Relaxed structures: amorphous C94H6 at 3.367 g/cm³

A learned potential made each cell by melting and quenching, and DFT then relaxed it at 0 K.

A cell of the glass, at a fixed density (C97H6), relaxed in r2SCAN+rVV10:
103
Lattice="8.3279 0 0 0 8.3279 0 0 0 8.3279" pbc="T T T"
C 6.239 2.7 0.034
C 5.329 7.708 0.31
C 2.734 0.356 0.379
C 5.443 5.356 0.409
C 3.271 6.209 0.43
C 4.477 4.199 0.485
C 3.846 1.335 0.615
C 7.298 0.501 0.677
C 7.084 3.711 0.717
C 6.263 1.508 1.037
C 2.108 3.038 0.961
C 4.764 6.497 1.014
C 1.554 0.488 1.065
C 0.929 1.857 1.109
C 6.65 5.012 1.134
C 5.047 0.602 1.171
H 0.146 3.826 1.513
C 3.422 2.37 1.55
C 2.398 5.754 1.565
C 0.798 7.79 1.685
C 2.017 4.295 1.802
C 6.966 2.515 1.929
C 4.457 3.493 1.878
C 1.207 6.48 2.033
C 7.704 8.092 2
C 0.735 4.155 2.338
H 2.754 7.931 2.268
C 8.318 2.037 2.481
C 7.087 5.528 2.454
C 5.178 6.881 2.519
C 4.802 8.318 2.495
C 0.219 5.459 2.633
C 5.834 3.089 2.682
C 6.711 6.949 2.739
C 2.861 4.948 2.798
C 3.372 0.169 2.903
C 3.279 1.676 2.884
C 7.999 0.73 3.121
C 3.963 4.15 3.22
C 0.856 2.995 3.329
C 6.455 4.433 3.425
C 4.891 2.061 3.516
C 1.08 6.25 3.506
C 5.443 0.744 3.59
C 0.893 0.209 3.834
C 2.224 2.284 3.814
C 5.135 4.731 4.035
C 2.243 5.557 3.975
C 4.788 6.197 3.967
C 6.845 0.647 4.062
C 6.768 7.462 4.325
C 3.373 7.936 4.267
C 3.239 3.217 4.469
C 3.396 6.441 4.456
C 0.777 7.236 4.522
C 0.532 3.694 4.62
C 7.467 4.274 4.629
C 4.721 0.065 4.678
C 1.592 1.131 4.733
C 4.439 2.475 4.87
C 1.619 4.697 5.035
C 5.47 7.153 4.969
C 7.804 6.983 5.16
C 7.108 1.496 5.274
C 5.349 3.615 5.342
C 2.779 0.358 5.426
C 6.78 3.186 5.409
C 4.195 1.094 5.583
C 7.746 5.54 5.632
C 0.374 1.487 5.667
C 2.691 3.935 5.66
C 3.6 6.278 5.949
C 0.578 2.9 5.956
C 1.286 6.902 6.032
C 0.914 5.453 6.119
C 4.993 6.72 6.389
C 2.61 7.361 6.44
C 3.58 4.829 6.498
C 6.424 1.124 6.577
C 1.914 3.07 6.623
C 4.97 4.239 6.608
C 0.084 7.573 6.618
H 2.231 2.058 6.708
C 7.65 3.215 6.666
C 4.925 0.936 6.828
C 0.512 0.658 6.939
C 7.104 5.546 7.015
H 1.562 0.6 7.143
C 5.656 5.5 7.12
H 3.369 2.181 7.182
C 7.154 2.093 7.446
C 4.617 7.838 7.375
C 7.817 4.334 7.634
C 0.889 4.855 7.631
C 7.537 6.87 7.583
C 4.257 1.963 7.678
C 4.995 3.229 7.809
C 2.021 3.854 7.941
C 3.135 7.535 7.863
C 3.268 4.806 8.008
C 8.25 1.341 8.194
C 6.735 7.742 8.248
H 0.906 5.72 8.289

A cell of the glass, at a fixed density (C97H6), relaxed in r2SCAN+rVV10:
103
Lattice="8.3279 0 0 0 8.3279 0 0 0 8.3279" pbc="T T T"
C 5.684 0.319 0.094
C 0.318 6.739 0.063
C 5.321 7.147 0.138
C 7.187 0.431 0.321
C 7.531 4.43 0.323
C 7.433 5.941 0.299
C 2.751 0.172 0.415
C 3.051 5.968 0.41
C 7.789 1.822 0.539
C 1.842 3.818 0.464
H 5.558 4.878 0.779
C 3.608 1.396 0.862
C 5.06 1.184 1.135
C 0.759 1.276 1.127
C 5.602 2.61 1.184
C 2.526 7.218 1.226
C 3.598 5.03 1.406
C 1.089 7.004 1.436
C 7.083 2.536 1.607
C 5.457 6.68 1.637
C 1.02 3.669 1.716
C 7.761 3.848 1.689
C 5.066 5.241 1.659
C 6.962 6.632 1.687
C 7.438 8.078 1.677
C 2.926 2.082 2.037
C 0.549 8.304 1.961
C 1.409 2.25 2.054
C 5.336 0.647 2.472
C 5.053 3.144 2.53
C 3.21 7.52 2.509
C 0.803 6.025 2.636
C 6.795 0.43 2.745
C 3.589 3.213 2.749
C 2.983 4.663 2.665
C 4.689 7.614 2.729
H 3.092 1.306 2.778
C 1.505 4.64 2.765
C 5.634 4.49 2.873
C 7.591 5.975 2.911
C 7.035 1.892 2.959
C 7.213 4.545 2.96
C 5.602 2.002 3.275
C 1.095 0.28 3.431
C 1.048 1.888 3.445
H 1.241 6.542 3.473
C 2.538 8.145 3.484
C 3.495 5.32 3.941
C 8.002 2.374 4.023
C 4.955 5.078 4.109
C 7.053 8.163 4.067
C 3.412 2.991 4.201
C 7.999 3.908 4.205
C 1.193 4.104 4.181
C 7.043 6.648 4.234
C 1.912 2.713 4.352
C 4.815 7.567 4.352
C 5.331 1.613 4.591
C 0.21 8.221 4.68
C 5.861 0.259 4.837
C 5.629 6.246 4.799
C 3.342 8.13 4.76
C 4.108 1.951 4.876
C 3.99 4.198 4.866
C 2.565 5.977 4.855
C 1.622 5.024 5.334
C 8.028 6.847 5.389
C 2.548 7.147 5.453
C 3.255 1.1 5.588
C 1.895 1.854 5.585
C 7.956 1.99 5.568
C 0.651 0.947 5.745
H 5.898 3.611 5.773
C 7.838 4.36 5.756
H 6.962 1.735 5.864
C 0.409 5.635 5.98
C 6.137 0.007 6.192
C 6.462 4.361 6.322
C 3.794 4.298 6.389
C 5.74 5.678 6.392
C 0.116 3.121 6.456
C 2.313 4.304 6.519
C 1.635 2.941 6.614
C 7.185 7.452 6.625
C 4.392 5.577 6.818
C 1.93 7.421 6.77
C 3.82 0.844 6.913
H 5.66 1.808 6.967
C 0.928 0.292 7.08
C 5.329 0.765 7.075
C 1.11 6.132 7.318
C 4.279 3.238 7.458
C 6.417 6.462 7.53
C 3.21 7.895 7.48
C 6.567 3.818 7.712
C 8.08 7.979 7.693
C 3.467 2.102 7.849
C 7.831 3.047 7.809
C 4.029 6.639 7.803
C 2.039 2.486 7.931
C 2.018 5.071 7.881
C 5.384 3.273 8.209
C 1.566 1.055 8.263

A cell of the glass, at a fixed density (C96H6), relaxed in r2SCAN+rVV10:
102
Lattice="8.2993 0 0 0 8.2993 0 0 0 8.2993" pbc="T T T"
C 2.558 2.891 0.007
C 7.231 5.902 0.041
C 7.674 0.994 0.051
C 7.274 3.474 0.261
C 2.646 4.388 0.326
C 1.187 4.876 0.362
C 4.286 1.101 0.512
C 6.775 8.242 0.725
C 0.491 1.65 0.84
C 3.339 2.063 1.121
C 0.926 7.661 1.193
C 5 4.04 1.263
C 1.379 0.702 1.378
C 4.047 6.587 1.386
C 5.455 0.6 1.471
C 7.164 6.08 1.528
H 5.882 1.592 1.647
H 4.932 7.141 1.575
C 7.449 3.585 1.719
C 7.677 7.488 1.657
H 5.989 3.793 1.753
C 3.096 4.318 1.763
C 1.039 5.295 1.808
C 3.983 3.13 1.885
C 4.316 5.238 1.899
H 6.147 6.102 1.858
C 2.494 1.234 2.139
C 8.294 2.414 2.091
C 1.555 6.775 2.13
C 7.921 5.045 2.255
C 3.024 7.007 2.404
C 1.887 4.4 2.559
C 3.349 0.146 2.867
C 4.903 0.271 2.904
C 1.031 3.176 2.906
C 7.821 7.899 3.078
C 7.926 1.25 3.182
C 1.906 2.093 3.298
C 4.326 2.872 3.304
C 4.66 5.542 3.301
C 0.926 7.227 3.438
C 5.268 1.598 3.712
H 6.871 2.944 3.75
C 3.324 6.118 3.693
C 5.415 7.222 3.712
C 4.925 4.16 3.834
C 2.279 5.043 3.849
C 8.098 5.153 3.832
C 6.789 1.882 3.945
C 0.892 1.311 4.074
C 0.234 3.783 4.106
C 6.83 7.391 4.121
C 2.979 2.572 4.155
C 1.082 5.885 4.208
C 1.454 0.005 4.307
C 2.902 0.131 4.319
C 2.605 3.869 4.786
C 7.196 6.001 4.768
C 3.365 7.143 4.873
C 5.403 4.018 5.022
C 3.3 1.384 5.081
C 4.782 1.493 5.105
C 4.795 7.246 5.075
C 0.524 3.355 5.334
H 1.155 8.037 5.3
C 7.286 1.637 5.37
C 0.498 1.903 5.435
C 6.797 0.152 5.496
C 6.161 5.138 5.594
C 1.248 6.221 5.629
C 5.304 0.238 5.669
C 5.293 2.771 5.85
C 8.062 6.536 5.873
C 3.011 4.045 6.033
C 5.04 6.125 6.114
C 2.644 6.619 6.102
C 6.666 2.603 6.361
C 3.541 5.358 6.416
C 2.738 1.449 6.513
C 0.114 4.14 6.519
C 6.951 4.172 6.506
C 0.488 5.513 6.563
C 7.5 7.695 6.59
C 1.165 1.424 6.745
C 4.873 0.236 7.036
C 3.201 2.833 6.967
C 4.65 2.878 7.189
C 0.288 0.201 7.324
C 5.151 7.053 7.433
C 3.436 0.419 7.454
C 2.709 7.372 7.516
C 5.24 1.635 7.808
C 6.731 2.105 7.847
C 3.749 5.137 7.847
C 6.535 4.561 7.875
C 0.531 5.975 7.916
C 6.59 7.179 7.852
C 1.153 2.44 8.035
C 0.381 3.673 7.957
C 1.156 7.374 8.045
C 5.008 4.208 8.076
C 3.878 6.565 8.241

A cell of the glass, at a fixed density (C96H6), relaxed in r2SCAN+rVV10:
102
Lattice="8.2993 0 0 0 8.2993 0 0 0 8.2993" pbc="T T T"
C 6.406 5.047 0.035
C 6.865 3.693 0.142
C 5.589 2.756 0.259
C 7.252 1.103 0.56
C 3.581 4.78 0.645
C 3.471 6.303 0.683
C 2.549 2.57 0.811
C 2.247 4.011 0.828
H 3.572 0.599 0.88
C 4.936 6.783 0.858
C 7.472 7.966 0.887
C 0.183 6.019 1.033
C 1.217 1.724 1.124
C 8.142 3.751 1.068
C 0.513 7.312 1.231
C 5.727 5.528 1.346
H 5.04 0.527 1.539
C 4.931 2.86 1.683
C 4.611 4.511 1.764
C 1.664 7.687 1.819
C 0.06 2.536 1.891
C 0.335 4.889 1.887
C 5.166 7.831 1.899
C 7.114 1.665 1.987
C 3.553 2.306 1.962
C 2.808 6.803 1.978
C 1.634 0.759 2.205
C 1.735 4.439 2.182
C 6.736 7.649 2.16
C 6.673 6.154 2.538
C 5.808 2.15 2.606
C 2.931 1.207 2.774
C 2.542 5.514 2.779
C 4.032 7.446 2.825
C 3.95 5.083 2.934
C 7.437 0.547 2.986
C 7.835 5.293 3.026
H 6.385 3.732 3.074
C 0.636 0.959 3.312
C 0.521 2.525 3.295
C 1.748 3.39 3.305
C 2.912 2.511 3.402
C 3.503 0.211 3.633
C 4.522 6.248 3.558
C 5.487 1.57 3.847
C 7.087 4.146 3.772
C 5.947 6.257 3.843
C 0.329 6.026 4.131
C 1.794 5.696 4.167
C 6.619 0.715 4.253
C 7.947 3.034 4.398
C 1.022 0.292 4.601
C 1.844 4.248 4.578
C 0.202 7.388 4.634
C 6.432 5.052 4.734
C 6.244 7.498 4.739
C 2.507 8.153 4.78
C 3.422 2.553 4.91
C 2.579 6.671 4.939
C 3.965 6.325 4.965
C 4.75 1.93 5.119
C 3.197 3.985 5.058
C 7.392 1.732 5.245
C 4.145 4.871 5.252
C 0.729 3.641 5.363
C 7.65 5.606 5.374
C 7.449 7.121 5.569
C 4.954 7.336 5.615
C 0.457 1.196 5.708
C 5.455 4.431 5.73
C 3.03 0.482 6.049
C 4.537 0.494 6.015
C 5.365 2.924 6.115
C 2.644 1.963 6.213
C 1.209 2.41 6.152
C 8.224 4.555 6.259
C 6.655 2.316 6.5
H 6.664 0.329 6.553
C 5.214 6.581 6.817
C 7.424 7.941 6.792
H 3.663 6.285 6.947
C 0.338 0.421 7.013
H 3.301 4.621 6.984
C 7.519 3.358 7.09
C 5.385 5.17 7.114
C 1.521 6.405 7.251
C 1.345 7.769 7.299
C 0.559 5.249 7.413
C 2.753 8.126 7.37
C 0.542 2.759 7.457
C 4.544 3.053 7.505
C 5.027 0.493 7.555
C 4.132 4.446 7.64
C 2.936 6.665 7.648
C 3.311 2.166 7.727
C 6.127 1.51 7.913
C 5.511 7.374 7.926
C 7.033 7.248 7.993
C 3.651 0.755 8.132
C 0.307 1.463 8.205
C 7.611 5.886 8.183
C 0.982 3.983 8.26

A cell of the glass, at a fixed density (C96H6), relaxed in r2SCAN+rVV10:
102
Lattice="8.2993 0 0 0 8.2993 0 0 0 8.2993" pbc="T T T"
C 5.222 7.69 0.013
C 6.749 7.646 0.113
C 4.571 0.722 0.345
C 1.588 6.846 0.318
C 3.567 3.417 0.499
C 5.583 4.468 0.48
C 0.328 4.896 0.628
C 3.702 5.789 0.65
C 0.844 0.814 0.72
C 2.162 1.532 0.695
C 7.801 3.641 0.751
C 1.667 4.515 1.005
C 4.276 4.567 1.137
C 6.474 3.824 1.234
C 2.302 5.851 1.218
C 4.635 6.856 1.213
C 0.889 7.769 1.175
H 0.206 1.466 1.383
H 8.272 5.609 1.404
C 2.882 2.519 1.576
C 6.825 7.681 1.636
H 6.402 5.61 1.703
C 4.637 0.807 1.906
H 6.648 1.427 1.868
C 0.21 2.887 1.959
C 1.676 3.437 2.12
C 5.952 6.469 2.139
C 8.205 7.405 2.059
C 3.922 7.839 2.084
C 6.124 0.571 2.262
C 6.185 3.241 2.394
C 3.919 2.041 2.55
C 4.262 4.548 2.558
H 7.706 4.871 2.575
C 2.291 6.207 2.744
C 2.788 7.617 2.754
C 7.426 2.856 3.05
C 4.895 3.336 3.065
C 3.19 5.183 3.344
C 0.138 7.183 3.45
C 1.994 3.944 3.547
C 7.722 4.294 3.478
C 2.255 0.308 3.724
C 6.39 0.407 3.733
C 3.176 1.648 3.727
C 6.156 6.252 3.726
C 1.103 6.077 3.853
C 0.743 4.619 4.111
C 7.15 7.33 4.104
C 0.79 0.075 4.156
C 7.11 1.834 4.197
C 6.586 4.829 4.309
C 2.444 2.836 4.453
C 5.393 3.812 4.485
C 5.188 8.261 4.535
C 0.099 1.287 4.631
C 3.797 5.844 4.591
C 5.067 6.683 4.596
C 4.092 0.946 4.658
C 2.926 0.092 5.05
C 1.309 2.063 5.156
C 6.04 2.67 5.271
C 4.271 4.556 5.301
C 1.531 6.43 5.348
C 2.938 6.883 5.412
C 0.396 4.383 5.607
C 7.518 7.379 5.58
C 0.688 7.584 5.6
C 4.878 1.725 5.69
C 3.208 3.609 5.713
C 7.226 4.812 5.749
C 5.49 0.347 5.989
C 2.1 0.986 5.96
C 0.636 2.973 5.98
C 5.486 6.359 6.137
C 6.944 0.283 6.19
C 6.943 6.207 6.316
C 3.891 2.5 6.508
C 1.225 5.35 6.458
C 6.636 3.632 6.582
C 4.764 5.136 6.593
C 1.275 0.058 6.734
C 3.394 6.991 6.819
C 2.488 4.637 6.904
C 4.85 7.499 6.864
C 2.822 1.675 7
C 0.453 2.366 7.249
C 5.453 4.111 7.372
C 3.568 5.638 7.364
C 7.27 0.515 7.607
C 0.383 0.853 7.605
C 2.378 7.721 7.637
C 7.497 2.928 7.721
C 4.545 2.968 7.736
C 7.323 6.369 7.741
C 1.823 2.508 7.845
C 0.506 5.906 7.822
C 6.63 1.768 7.984
C 5.333 1.84 8.15
C 2.314 3.834 8.134
C 3.103 0.705 8.154
H 6.752 5.605 8.263

A cell of the glass, at a fixed density (C96H6), relaxed in r2SCAN+rVV10:
102
Lattice="8.2993 0 0 0 8.2993 0 0 0 8.2993" pbc="T T T"
C 0.007 1.827 0.026
C 1.664 6.539 0.022
C 0.621 0.474 0.358
C 0.581 5.623 0.445
C 4.534 6.258 0.498
C 4.002 4.82 0.743
C 7.665 6.465 0.709
C 5.135 3.608 0.756
C 6.541 4.228 0.873
C 3.597 7.4 0.903
C 2.729 1.968 1.1
C 6.695 0.49 1.22
C 4.141 1.398 1.158
H 1.788 4.173 1.172
C 7.894 7.922 1.197
C 1.592 1.007 1.447
C 7.719 2.011 1.366
C 2.282 6.931 1.354
C 4.951 2.455 1.634
C 1.17 4.932 1.595
C 6.735 5.633 1.559
C 5.503 6.431 1.727
C 7.319 3.368 1.758
C 4.194 0.117 1.938
H 2.74 2.622 1.944
C 3.484 5.01 2.114
C 5.654 7.994 2.103
C 1.632 7.994 2.193
C 0.648 1.838 2.275
C 0.155 4.232 2.344
C 2.233 5.777 2.318
H 3.379 4.033 2.524
C 0.161 7.854 2.56
C 7.469 5.335 2.837
C 4.594 5.727 2.763
C 5.41 2.386 2.979
C 0.984 3.161 3.004
H 2.013 3.442 2.987
C 6.671 3.148 3.059
C 0.169 0.963 3.325
C 3.559 0.223 3.379
C 7.993 6.658 3.444
C 2.189 7.922 3.556
C 5.892 8.179 3.612
C 6.609 4.483 3.743
C 7.392 1.929 3.837
C 4.214 2.709 3.754
C 2.093 6.44 3.847
C 6.057 1.325 3.886
C 3.299 1.627 3.909
C 5.16 4.948 3.906
H 0.797 3.059 4.047
C 4.39 6.291 4.117
H 0.742 4.999 4.203
C 6.875 7.261 4.193
C 4.575 7.799 4.231
C 4.13 3.937 4.296
C 1.239 0.59 4.384
C 0.764 6.068 4.352
C 2.204 1.678 4.698
C 3.146 5.939 4.845
C 2.996 4.487 4.914
C 5.621 1.949 5.145
C 7.151 4.205 5.066
C 7.715 2.525 5.162
C 6.501 6.671 5.301
C 0.374 0.319 5.612
C 6.442 3.056 5.658
C 1.973 3.957 5.656
C 4.519 8.227 5.666
C 7.31 5.54 5.79
C 0.469 6.088 5.832
C 4.827 1.307 5.924
C 2.034 2.543 5.876
C 8.028 1.44 6.08
C 5.524 7.306 6.264
C 3.233 6.4 6.36
C 0.525 7.48 6.421
C 1.227 4.958 6.545
C 3.325 7.86 6.498
C 5.235 5.124 6.799
C 4.621 6.315 6.947
C 2.75 1.949 7.04
C 4.417 4.141 7.044
C 4.325 1.872 7.133
C 6.509 2.97 7.125
C 6.669 5.322 7.083
C 2.451 0.446 7.241
C 2.371 5.592 7.315
C 7.202 1.658 7.357
C 6.357 7.682 7.379
C 5.092 3.042 7.591
C 1.254 7.876 7.647
C 0.373 4.326 7.732
C 7.175 4.165 7.766
C 6.95 6.578 7.793
C 3.171 4.359 7.878
C 3.612 8.191 7.943
C 0.934 2.994 7.996
C 6.203 0.626 8.095
C 4.642 0.908 8.143
C 2.39 2.855 8.16
